Relaxed structures from a DFT study of COOH adsorbed on Rh(111) precovered with 3.0 CH2CHCH2 per nm²

They can include metastable forms and reference structures, such as a clean host or a free molecule. Learned potentials proposed many of the starting structures, and made any amorphous part.

A slab (C10H16O2Rh64), relaxed in rev-vdW-DF2 with the first 32 atoms held:
92
Lattice="10.7803 0 0 -5.3901 9.336 0 0 0 22.5" pbc="T T F"
Rh 0 1.556 6
Rh 2.695 1.556 6
Rh 5.39 1.556 6
Rh 8.085 1.556 6
Rh -1.347 3.89 6
Rh 1.347 3.89 6
Rh 4.043 3.89 6
Rh 6.738 3.89 6
Rh -2.695 6.224 6
Rh 0 6.224 6
Rh 2.695 6.224 6
Rh 5.39 6.224 6
Rh -4.043 8.558 6
Rh -1.348 8.558 6
Rh 1.348 8.558 6
Rh 4.043 8.558 6
Rh 1.347 0.778 8.2
Rh 4.043 0.778 8.2
Rh 6.738 0.778 8.2
Rh 9.433 0.778 8.2
Rh 0 3.112 8.2
Rh 2.695 3.112 8.2
Rh 5.39 3.112 8.2
Rh 8.085 3.112 8.2
Rh -1.347 5.446 8.2
Rh 1.347 5.446 8.2
Rh 4.043 5.446 8.2
Rh 6.738 5.446 8.2
Rh -2.695 7.78 8.2
Rh 0 7.78 8.2
Rh 2.695 7.78 8.2
Rh 5.39 7.78 8.2
Rh 0.003 0.005 10.398
Rh 5.381 0.002 10.367
Rh 8.085 0.013 10.363
Rh 1.326 2.335 10.385
Rh 4.03 2.329 10.362
Rh 6.741 2.332 10.384
Rh 9.427 2.334 10.39
Rh -2.698 4.681 10.368
Rh 0 4.68 10.354
Rh 2.701 4.669 10.395
Rh 5.382 4.664 10.361
Rh -4.041 7.012 10.382
Rh -1.345 6.996 10.399
Rh 1.343 7.005 10.392
Rh 4.025 7.011 10.377
Rh -2.706 9.327 10.36
Rh 2.662 1.54 12.5
Rh -1.36 3.925 12.491
Rh 1.342 3.884 12.495
Rh 6.744 3.906 12.493
Rh 5.365 6.23 12.486
Rh -1.338 8.574 12.508
Rh 1.326 8.605 12.514
Rh 4.028 8.557 12.501
Rh 8.081 1.57 12.643
Rh 4.055 3.892 12.57
Rh 0.021 6.234 12.64
Rh -4.04 8.545 12.634
Rh -0.008 1.584 12.726
Rh 5.364 1.575 12.663
Rh -2.709 6.218 12.719
Rh 2.703 6.241 12.706
C 4.827 2.163 14.453
C 9.857 1.208 14.746
C 8.46 1.63 14.715
O 4.299 3.288 14.658
C 1.866 5.694 14.7
C 0.498 6.205 14.701
C -2.832 7.123 14.741
C -3.898 8.12 14.699
C 0.182 2.102 14.8
C -3.055 5.72 14.783
C 3.029 6.504 14.807
H 2.001 4.615 14.867
H 10.043 0.156 14.983
H -0.028 3.162 14.988
H 6.708 5.352 14.967
H -1.831 7.491 14.993
H 5.905 7.736 15.027
H 8.275 2.658 15.056
H 3.959 6.031 15.137
H 0.413 7.238 15.072
H 2.913 7.556 15.093
H 5.381 0.547 15.204
H 7.768 0.915 15.177
H 1.14 1.76 15.199
H -2.269 5.066 15.171
H -0.232 5.536 15.176
H -3.635 9.069 15.182
O 4.999 1.385 15.545

A slab (C10H16O2Rh64), relaxed in rev-vdW-DF2 with the first 32 atoms held:
92
Lattice="10.7803 0 0 -5.3901 9.336 0 0 0 22.5" pbc="T T F"
Rh 0 1.556 6
Rh 2.695 1.556 6
Rh 5.39 1.556 6
Rh 8.085 1.556 6
Rh -1.347 3.89 6
Rh 1.347 3.89 6
Rh 4.043 3.89 6
Rh 6.738 3.89 6
Rh -2.695 6.224 6
Rh 0 6.224 6
Rh 2.695 6.224 6
Rh 5.39 6.224 6
Rh -4.043 8.558 6
Rh -1.348 8.558 6
Rh 1.348 8.558 6
Rh 4.043 8.558 6
Rh 1.347 0.778 8.2
Rh 4.043 0.778 8.2
Rh 6.738 0.778 8.2
Rh 9.433 0.778 8.2
Rh 0 3.112 8.2
Rh 2.695 3.112 8.2
Rh 5.39 3.112 8.2
Rh 8.085 3.112 8.2
Rh -1.347 5.446 8.2
Rh 1.347 5.446 8.2
Rh 4.043 5.446 8.2
Rh 6.738 5.446 8.2
Rh -2.695 7.78 8.2
Rh 0 7.78 8.2
Rh 2.695 7.78 8.2
Rh 5.39 7.78 8.2
Rh -1.343 2.342 10.338
Rh -4.047 7.012 10.35
Rh 2.709 0.014 10.411
Rh 5.39 0.006 10.392
Rh 1.36 2.342 10.387
Rh 4.032 2.332 10.391
Rh 6.721 2.341 10.376
Rh 0.007 4.672 10.385
Rh 2.691 4.671 10.395
Rh 5.377 4.658 10.374
Rh 8.071 4.663 10.37
Rh -1.346 7.003 10.365
Rh 1.342 6.996 10.374
Rh 4.024 7.002 10.386
Rh 2.688 9.328 10.356
Rh 5.376 9.331 10.372
Rh -0.038 1.564 12.49
Rh 8.11 1.564 12.485
Rh -1.357 3.89 12.499
Rh 4.041 3.912 12.503
Rh -2.732 6.231 12.502
Rh 5.411 6.231 12.503
Rh -4.053 8.551 12.504
Rh 1.35 8.582 12.494
Rh 5.43 1.567 12.624
Rh 1.311 3.891 12.645
Rh 2.707 6.223 12.628
Rh -1.347 8.574 12.574
Rh 2.666 1.558 12.72
Rh 6.751 3.908 12.72
Rh -0.03 6.237 12.654
Rh 4.048 8.57 12.71
C -0.635 6.792 14.436
O -1.075 7.954 14.646
C 5.861 1.889 14.675
C 2.455 2.489 14.747
C 6.043 3.34 14.737
C 1.338 3.428 14.707
C 2.946 6.592 14.697
C 3.122 8.038 14.697
C 2.318 1.078 14.787
C 7.305 3.99 14.797
C 4.374 8.7 14.817
H 6.771 1.33 14.939
H 2.211 8.633 14.86
H 1.319 0.665 14.955
H 3.424 2.916 15.017
H 0.376 2.979 15.003
H 8.197 3.385 15
H 5.163 3.948 14.983
H 3.824 6.028 15.044
H 5.25 8.109 15.111
H 9.774 0.404 15.157
H 3.13 0.46 15.172
H 4.989 1.493 15.209
H 1.555 4.358 15.247
H 7.36 5.019 15.161
H -0.274 5.118 15.198
H 2.017 6.267 15.176
O -0.594 5.987 15.52

A slab (C10H16O2Rh64), relaxed in rev-vdW-DF2 with the first 32 atoms held:
92
Lattice="10.7803 0 0 -5.3901 9.336 0 0 0 22.5" pbc="T T F"
Rh 0 1.556 6
Rh 2.695 1.556 6
Rh 5.39 1.556 6
Rh 8.085 1.556 6
Rh -1.347 3.89 6
Rh 1.347 3.89 6
Rh 4.043 3.89 6
Rh 6.738 3.89 6
Rh -2.695 6.224 6
Rh 0 6.224 6
Rh 2.695 6.224 6
Rh 5.39 6.224 6
Rh -4.043 8.558 6
Rh -1.348 8.558 6
Rh 1.348 8.558 6
Rh 4.043 8.558 6
Rh 1.347 0.778 8.2
Rh 4.043 0.778 8.2
Rh 6.738 0.778 8.2
Rh 9.433 0.778 8.2
Rh 0 3.112 8.2
Rh 2.695 3.112 8.2
Rh 5.39 3.112 8.2
Rh 8.085 3.112 8.2
Rh -1.347 5.446 8.2
Rh 1.347 5.446 8.2
Rh 4.043 5.446 8.2
Rh 6.738 5.446 8.2
Rh -2.695 7.78 8.2
Rh 0 7.78 8.2
Rh 2.695 7.78 8.2
Rh 5.39 7.78 8.2
Rh 1.348 2.353 10.345
Rh 5.373 0.014 10.379
Rh 8.082 0.016 10.374
Rh -1.348 2.346 10.36
Rh 4.045 2.343 10.38
Rh 6.737 2.334 10.377
Rh -2.699 4.674 10.396
Rh -0.01 4.678 10.384
Rh 2.694 4.679 10.401
Rh 5.39 4.664 10.352
Rh -4.042 7.002 10.391
Rh -1.349 6.992 10.389
Rh 1.331 6.994 10.387
Rh 4.024 6.991 10.369
Rh -5.382 9.323 10.38
Rh -2.702 9.327 10.364
Rh 0.025 1.551 12.498
Rh 2.661 1.563 12.494
Rh 1.337 3.873 12.509
Rh 6.723 3.908 12.495
Rh 5.352 6.218 12.494
Rh -1.355 8.577 12.497
Rh 1.332 8.585 12.488
Rh 4.033 8.561 12.496
Rh 8.101 1.541 12.562
Rh 4.025 3.881 12.626
Rh -2.741 6.215 12.64
Rh -0.016 6.243 12.627
Rh 5.38 1.548 12.7
Rh -1.353 3.872 12.682
Rh 2.682 6.254 12.719
Rh -4.057 8.575 12.717
C -1.589 3.106 14.467
O 8.524 2.04 14.638
C 5.373 2.66 14.687
C 4.185 3.499 14.696
C 1.771 5.968 14.743
C -3.178 6.479 14.692
C 0.399 6.459 14.688
C -3.225 7.934 14.722
C 5.371 1.244 14.814
H 6.337 3.17 14.827
C 2.917 6.811 14.782
C -4.411 8.715 14.817
H -2.268 8.44 14.907
H 3.27 2.991 15.036
H 1.895 4.912 15.006
H 6.649 5.99 14.95
H 0.284 7.519 14.961
H 2.768 7.885 14.952
H 4.443 0.76 15.136
H 6.292 0.754 15.142
H 5.433 8.217 15.09
H 1.058 0.416 15.158
H 4.329 4.475 15.174
H -0.324 5.807 15.185
H -2.329 6.02 15.208
H 3.854 6.422 15.186
O -1.071 3.663 15.589
H -1.325 3.082 16.342

A slab (C10H16O2Rh64), relaxed in rev-vdW-DF2 with the first 32 atoms held:
92
Lattice="10.7803 0 0 -5.3901 9.336 0 0 0 22.5" pbc="T T F"
Rh 0 1.556 6
Rh 2.695 1.556 6
Rh 5.39 1.556 6
Rh 8.085 1.556 6
Rh -1.347 3.89 6
Rh 1.347 3.89 6
Rh 4.043 3.89 6
Rh 6.738 3.89 6
Rh -2.695 6.224 6
Rh 0 6.224 6
Rh 2.695 6.224 6
Rh 5.39 6.224 6
Rh -4.043 8.558 6
Rh -1.348 8.558 6
Rh 1.348 8.558 6
Rh 4.043 8.558 6
Rh 1.347 0.778 8.2
Rh 4.043 0.778 8.2
Rh 6.738 0.778 8.2
Rh 9.433 0.778 8.2
Rh 0 3.112 8.2
Rh 2.695 3.112 8.2
Rh 5.39 3.112 8.2
Rh 8.085 3.112 8.2
Rh -1.347 5.446 8.2
Rh 1.347 5.446 8.2
Rh 4.043 5.446 8.2
Rh 6.738 5.446 8.2
Rh -2.695 7.78 8.2
Rh 0 7.78 8.2
Rh 2.695 7.78 8.2
Rh 5.39 7.78 8.2
Rh 0.002 0.005 10.398
Rh 5.381 0.002 10.367
Rh 8.085 0.013 10.363
Rh 1.325 2.335 10.385
Rh 4.029 2.329 10.362
Rh 6.74 2.332 10.384
Rh 9.426 2.334 10.39
Rh -2.698 4.68 10.368
Rh -0.001 4.68 10.354
Rh 2.7 4.669 10.395
Rh 5.382 4.665 10.36
Rh -4.041 7.012 10.382
Rh -1.346 6.996 10.399
Rh 1.342 7.005 10.392
Rh 4.025 7.011 10.378
Rh -2.707 9.327 10.36
Rh 2.66 1.54 12.5
Rh -1.361 3.925 12.491
Rh 1.341 3.884 12.495
Rh 6.743 3.906 12.493
Rh 5.364 6.23 12.486
Rh -1.339 8.574 12.508
Rh 1.325 8.605 12.514
Rh 4.027 8.557 12.501
Rh 8.08 1.57 12.643
Rh 4.054 3.892 12.57
Rh 0.019 6.235 12.64
Rh -4.042 8.545 12.635
Rh -0.01 1.585 12.726
Rh 5.362 1.574 12.664
Rh -2.71 6.218 12.719
Rh 2.701 6.241 12.706
C 4.826 2.163 14.454
C 9.851 1.207 14.745
C 8.455 1.628 14.715
O 4.298 3.29 14.658
C 1.859 5.691 14.699
C 0.494 6.208 14.701
C -2.836 7.123 14.742
C -3.905 8.117 14.699
C 0.176 2.1 14.8
C -3.057 5.719 14.783
C 3.026 6.497 14.807
H 1.99 4.612 14.864
H 10.037 0.153 14.98
H -0.034 3.159 14.991
H 6.707 5.349 14.967
H -1.837 7.493 14.994
H 5.898 7.731 15.025
H 8.268 2.656 15.057
H 3.953 6.019 15.137
H 0.411 7.241 15.072
H 2.913 7.548 15.097
H 5.381 0.55 15.207
H 7.761 0.914 15.176
H 1.134 1.756 15.199
H -2.271 5.067 15.171
H -0.238 5.542 15.176
H -3.645 9.066 15.184
O 4.999 1.388 15.547

A slab (C9H15Rh64), relaxed in rev-vdW-DF2 with the first 32 atoms held:
88
Lattice="10.7803 0 0 -5.3901 9.336 0 0 0 22.5" pbc="T T F"
Rh 0 1.556 6
Rh 2.695 1.556 6
Rh 5.39 1.556 6
Rh 8.085 1.556 6
Rh -1.347 3.89 6
Rh 1.347 3.89 6
Rh 4.043 3.89 6
Rh 6.738 3.89 6
Rh -2.695 6.224 6
Rh 0 6.224 6
Rh 2.695 6.224 6
Rh 5.39 6.224 6
Rh -4.043 8.558 6
Rh -1.348 8.558 6
Rh 1.348 8.558 6
Rh 4.043 8.558 6
Rh 1.347 0.778 8.2
Rh 4.043 0.778 8.2
Rh 6.738 0.778 8.2
Rh 9.433 0.778 8.2
Rh 0 3.112 8.2
Rh 2.695 3.112 8.2
Rh 5.39 3.112 8.2
Rh 8.085 3.112 8.2
Rh -1.347 5.446 8.2
Rh 1.347 5.446 8.2
Rh 4.043 5.446 8.2
Rh 6.738 5.446 8.2
Rh -2.695 7.78 8.2
Rh 0 7.78 8.2
Rh 2.695 7.78 8.2
Rh 5.39 7.78 8.2
Rh 5.39 4.674 10.347
Rh 0.005 0.005 10.398
Rh 8.091 0.009 10.362
Rh -1.35 2.336 10.389
Rh 1.321 2.334 10.391
Rh 4.027 2.333 10.36
Rh 6.751 2.336 10.374
Rh -2.692 4.686 10.375
Rh -0.004 4.677 10.361
Rh 2.686 4.681 10.371
Rh -4.04 7.014 10.387
Rh -1.349 6.991 10.399
Rh 1.344 6.998 10.388
Rh 4.027 7.012 10.38
Rh -2.711 9.326 10.366
Rh -0.009 9.326 10.354
Rh 2.7 1.558 12.517
Rh 5.374 1.563 12.52
Rh -1.361 3.925 12.498
Rh 1.361 3.881 12.501
Rh 4.056 3.87 12.514
Rh 6.713 3.891 12.506
Rh 5.363 6.209 12.494
Rh -1.334 8.584 12.509
Rh 1.327 8.6 12.504
Rh 4.03 8.554 12.5
Rh 8.065 1.574 12.632
Rh 0.023 6.233 12.636
Rh -4.043 8.55 12.631
Rh -0.012 1.588 12.729
Rh -2.714 6.214 12.72
Rh 2.713 6.226 12.717
C 9.79 1.193 14.743
C 8.396 1.618 14.709
C 1.857 5.74 14.715
C 0.493 6.26 14.698
C -2.822 7.158 14.737
C -3.905 8.135 14.696
C 0.116 2.086 14.807
C -3.022 5.752 14.795
C 3.021 6.552 14.811
H 1.978 4.664 14.9
H 9.977 0.137 14.968
H -0.096 3.144 14.999
H 6.748 5.373 14.988
H 0.41 7.302 15.041
H -1.825 7.547 14.971
H 5.904 7.738 15.027
H 7.683 0.904 15.142
H 8.214 2.646 15.053
H 2.899 7.609 15.074
H 1.068 1.739 15.215
H -2.225 5.112 15.181
H -0.241 5.603 15.182
H 3.953 6.096 15.157
H -3.656 9.091 15.172
